Relaxed structures: Fd-3m Si(111) on P-3m1 La2O3(0001)

7 cells of Si(111) on 7 of La2O3(0001), with [1-32] along [5-4-10]; the film is strained by +2.2% and +2.2% in the plane and −0.9% along its normal. The learned potential PET-MAD placed the film on the substrate, for up to three pairs of terminations. DFT then relaxed up to 6 Å on each side of the interface, with the rest of the substrate held and the rest of the film rigid, and the same atoms of each slab alone.

The interface (H7La42O63Si112), relaxed in r2SCAN+rVV10:
224
Lattice="-1.9621 10.1951 0 -7.8482 -6.7967 0 0 0 56" pbc="T T F"
O -7.849 -4.535 6.638
O -5.888 -1.136 6.638
O -1.963 -1.136 6.638
O -7.849 2.262 6.638
O -3.925 2.262 6.638
O -5.887 5.66 6.638
O -1.963 5.66 6.638
La -7.851 -2.271 7.266
La -3.927 -2.271 7.266
La -5.889 1.127 7.266
La -1.965 1.127 7.266
La -7.851 4.525 7.266
La -3.927 4.525 7.266
La -1.965 7.924 7.266
O -7.846 -6.79 8.801
O -5.883 -3.392 8.801
O -7.846 0.007 8.801
O -3.921 0.007 8.801
O -5.883 3.405 8.801
O -1.959 3.405 8.801
O -3.921 6.803 8.801
La -7.851 -4.533 10.295
La -5.889 -1.135 10.295
La -1.965 -1.135 10.295
La -7.851 2.263 10.295
La -3.927 2.263 10.295
La -5.889 5.662 10.295
La -1.965 5.662 10.295
O -7.846 -2.265 10.968
O -3.922 -2.265 10.968
O -5.884 1.134 10.968
O -1.96 1.134 10.968
O -7.846 4.532 10.968
O -3.922 4.532 10.968
O -1.96 7.93 10.968
O -7.848 -4.531 12.734
O -5.886 -1.133 12.734
O -1.962 -1.133 12.734
O -7.848 2.266 12.734
O -3.924 2.266 12.734
O -5.886 5.664 12.734
O -1.962 5.664 12.734
La -7.848 -2.266 13.392
La -3.924 -2.266 13.392
La -5.886 1.133 13.392
La -1.962 1.133 13.392
La -7.848 4.531 13.392
La -3.924 4.531 13.392
La -1.962 7.929 13.392
O -5.886 -3.398 14.883
O -7.848 0 14.883
O -3.924 0 14.883
O 0 0 14.883
O -5.886 3.398 14.883
O -1.962 3.398 14.883
O -3.924 6.797 14.883
La -7.848 -4.531 16.373
La -5.886 -1.133 16.373
La -1.962 -1.133 16.373
La -7.848 2.266 16.373
La -3.924 2.266 16.373
La -5.886 5.664 16.373
La -1.962 5.664 16.373
O -7.848 -2.266 17.032
O -3.924 -2.266 17.032
O -5.886 1.133 17.032
O -1.962 1.133 17.032
O -7.848 4.531 17.032
O -3.924 4.531 17.032
O -1.962 7.929 17.032
O -7.828 -4.519 18.76
O -3.924 2.241 18.759
O -1.983 5.675 18.76
O -1.95 -1.222 18.907
O -5.816 -1.077 18.906
O -5.97 5.697 18.907
O -7.849 2.265 19.275
La -7.861 -2.24 19.466
La -1.934 1.131 19.466
La -3.941 4.505 19.466
La -3.925 -2.265 19.596
La -5.754 1.147 19.571
La -7.927 4.638 19.57
La -2.016 7.807 19.57
O -6.319 -3.216 21.024
O -3.554 0.282 21.021
O -3.869 6.327 21.025
O -8.04 -0.538 21.161
O -0.374 0.435 21.163
O -5.326 3.496 21.157
O -1.964 3.399 21.286
O -3.925 -2.265 22.174
O -5.945 1.028 22.214
O -7.731 4.53 22.203
O -2.026 8.03 22.203
La -7.85 2.263 22.268
La -7.747 -4.461 22.514
La -6.002 -1.229 22.546
La -1.988 -0.988 22.544
La -3.914 2.14 22.514
La -5.749 5.612 22.541
La -2.076 5.713 22.511
O -8.064 -1.965 23.786
O -1.599 1.166 23.785
O -4.087 4.193 23.786
Si -5.386 -3.986 25.3
Si -4.688 -0.15 25.311
Si -3.676 7.523 25.306
Si -8.269 -1.724 25.443
Si -1.289 1.22 25.442
Si -7.852 2.265 25.394
Si -4.193 3.898 25.444
Si -3.932 -2.27 26.139
Si -6.936 0.172 26.111
Si -6.497 4.108 26.114
Si -2.281 9.311 26.108
Si -7.571 -3.841 26.2
Si -3.468 1.674 26.202
Si -2.706 5.558 26.202
Si -7.576 -3.774 28.546
Si -3.918 -2.274 28.508
Si -6.987 0.143 28.489
Si -3.392 1.645 28.549
Si -6.439 4.059 28.489
Si -2.754 5.506 28.549
Si -2.256 9.373 28.486
Si -6.163 -1.966 29.252
Si -2.533 -0.482 29.253
Si -9.224 0.496 29.264
Si -5.627 1.947 29.265
Si -1.956 3.391 29.284
Si -8.68 4.335 29.264
Si -5.023 5.825 29.255
Si -6.157 -1.951 31.622
Si -2.513 -0.495 31.622
Si -9.24 0.476 31.622
Si -5.596 1.933 31.622
Si -1.952 3.389 31.622
Si -8.679 4.36 31.622
Si -5.036 5.816 31.622
Si -5.315 -4.055 32.375
Si -8.399 -1.628 32.375
Si -4.755 -0.171 32.375
Si -1.111 1.285 32.375
Si -7.838 2.256 32.375
Si -4.194 3.713 32.375
Si -3.634 7.596 32.375
Si -5.316 -4.055 34.73
Si -8.399 -1.628 34.73
Si -4.755 -0.171 34.73
Si -1.111 1.285 34.73
Si -7.838 2.256 34.73
Si -4.195 3.713 34.73
Si -3.634 7.596 34.73
Si -7.558 -3.732 35.482
Si -3.914 -2.275 35.482
Si -6.997 0.152 35.482
Si -3.353 1.609 35.482
Si -6.437 4.036 35.482
Si -2.793 5.493 35.482
Si -2.232 9.376 35.482
Si -7.558 -3.732 37.837
Si -3.914 -2.275 37.837
Si -6.998 0.152 37.837
Si -3.354 1.609 37.837
Si -6.437 4.036 37.837
Si -2.793 5.493 37.837
Si -2.233 9.377 37.837
Si -6.156 -1.951 38.59
Si -2.513 -0.495 38.59
Si -9.239 0.476 38.59
Si -5.596 1.932 38.59
Si -1.952 3.389 38.59
Si -8.679 4.36 38.59
Si -5.035 5.816 38.59
Si -6.157 -1.951 40.944
Si -2.513 -0.495 40.944
Si -9.24 0.476 40.944
Si -5.596 1.933 40.944
Si -1.952 3.389 40.944
Si -8.679 4.36 40.944
Si -5.036 5.816 40.944
Si -5.315 -4.055 41.697
Si -8.399 -1.628 41.697
Si -4.755 -0.171 41.697
Si -1.111 1.285 41.697
Si -7.838 2.256 41.697
Si -4.194 3.713 41.697
Si -3.634 7.596 41.697
Si -5.315 -4.048 44.048
Si -8.399 -1.621 44.048
Si -4.755 -0.164 44.048
Si -1.111 1.292 44.048
Si -7.838 2.263 44.048
Si -4.194 3.72 44.048
Si -3.634 7.603 44.048
Si -7.558 -3.724 44.798
Si -3.914 -2.267 44.798
Si -6.997 0.16 44.798
Si -3.353 1.616 44.798
Si -6.436 4.044 44.798
Si -2.793 5.5 44.798
Si -2.232 9.384 44.798
Si -7.561 -3.719 47.151
Si -3.918 -2.263 47.151
Si -7.001 0.165 47.151
Si -3.357 1.621 47.151
Si -6.44 4.049 47.151
Si -2.796 5.505 47.151
Si -2.236 9.389 47.151
Si -6.16 -1.938 47.873
Si -2.516 -0.482 47.873
Si -9.243 0.489 47.873
Si -5.599 1.946 47.873
Si -1.955 3.402 47.873
Si -8.682 4.373 47.873
Si -5.039 5.83 47.873
H -6.72 -5.819 49.368
H -6.159 -1.936 49.368
H -2.515 -0.479 49.368
H -9.242 0.492 49.368
H -5.598 1.948 49.368
H -1.955 3.405 49.368
H -5.038 5.832 49.368

The strained slab of Fd-3m Si(111) alone (H7Si112), relaxed in r2SCAN+rVV10:
119
Lattice="-1.9621 10.1951 0 -7.8482 -6.7967 0 0 0 38.4" pbc="T T F"
Si -5.335 -4.039 7.311
Si -8.418 -1.611 7.311
Si -4.774 -0.155 7.311
Si -1.131 1.301 7.311
Si -7.858 2.273 7.311
Si -4.214 3.729 7.311
Si -3.653 7.612 7.311
Si -7.577 -3.716 7.871
Si -3.933 -2.26 7.871
Si -7.015 0.168 7.871
Si -3.372 1.624 7.871
Si -6.455 4.051 7.871
Si -2.811 5.508 7.871
Si -2.251 9.392 7.871
Si -7.579 -3.739 10.255
Si -3.936 -2.283 10.255
Si -7.019 0.146 10.255
Si -3.375 1.601 10.255
Si -6.459 4.029 10.254
Si -2.814 5.485 10.255
Si -2.254 9.369 10.255
Si -6.177 -1.957 10.997
Si -2.533 -0.501 10.997
Si -5.616 1.927 10.997
Si -1.972 3.383 10.997
Si -8.7 4.354 10.997
Si -5.055 5.81 10.997
Si -1.411 7.267 10.997
Si -6.178 -1.955 13.363
Si -2.534 -0.499 13.363
Si -5.618 1.929 13.363
Si -1.974 3.385 13.363
Si -8.701 4.356 13.363
Si -5.057 5.812 13.363
Si -1.413 7.269 13.363
Si -5.337 -4.059 14.116
Si -8.42 -1.632 14.116
Si -4.776 -0.175 14.116
Si -1.132 1.281 14.116
Si -7.859 2.252 14.116
Si -4.216 3.709 14.116
Si -3.655 7.592 14.116
Si -5.337 -4.059 16.471
Si -8.421 -1.632 16.471
Si -4.777 -0.175 16.471
Si -1.133 1.281 16.471
Si -7.86 2.252 16.471
Si -4.216 3.709 16.471
Si -3.655 7.593 16.471
Si -7.579 -3.735 17.223
Si -3.935 -2.279 17.223
Si -7.019 0.148 17.223
Si -3.375 1.605 17.223
Si -6.458 4.032 17.223
Si -2.814 5.489 17.223
Si -2.254 9.373 17.223
Si -7.58 -3.735 19.578
Si -3.936 -2.279 19.578
Si -7.019 0.149 19.578
Si -3.375 1.605 19.578
Si -6.458 4.032 19.578
Si -2.815 5.489 19.578
Si -2.254 9.373 19.578
Si -6.178 -1.955 20.331
Si -2.534 -0.499 20.331
Si -5.617 1.928 20.331
Si -1.973 3.385 20.331
Si -8.7 4.356 20.331
Si -5.056 5.812 20.331
Si -1.413 7.269 20.331
Si -6.178 -1.955 22.686
Si -2.534 -0.499 22.686
Si -5.618 1.929 22.686
Si -1.974 3.385 22.686
Si -8.701 4.356 22.686
Si -5.057 5.812 22.686
Si -1.413 7.269 22.686
Si -5.337 -4.059 23.438
Si -8.42 -1.632 23.438
Si -4.776 -0.175 23.438
Si -1.132 1.281 23.438
Si -7.859 2.252 23.438
Si -4.216 3.709 23.438
Si -3.655 7.592 23.438
Si -5.337 -4.052 25.79
Si -8.42 -1.625 25.79
Si -4.776 -0.168 25.79
Si -1.132 1.288 25.79
Si -7.859 2.259 25.79
Si -4.216 3.716 25.79
Si -3.655 7.599 25.79
Si -7.579 -3.728 26.539
Si -3.935 -2.271 26.539
Si -7.018 0.156 26.539
Si -3.375 1.613 26.539
Si -6.458 4.04 26.539
Si -2.814 5.496 26.539
Si -2.253 9.38 26.539
Si -7.583 -3.723 28.892
Si -3.939 -2.267 28.892
Si -7.022 0.161 28.892
Si -3.378 1.617 28.892
Si -6.462 4.045 28.892
Si -2.818 5.501 28.892
Si -2.257 9.385 28.892
Si -6.742 -5.826 29.614
Si -6.181 -1.942 29.614
Si -2.537 -0.485 29.614
Si -5.621 1.942 29.614
Si -1.977 3.398 29.614
Si -5.06 5.826 29.614
Si -1.416 7.282 29.614
H -6.741 -5.823 31.109
H -6.18 -1.94 31.109
H -2.537 -0.483 31.109
H -5.62 1.944 31.109
H -1.976 3.401 31.109
H -5.059 5.828 31.109
H -1.415 7.285 31.109
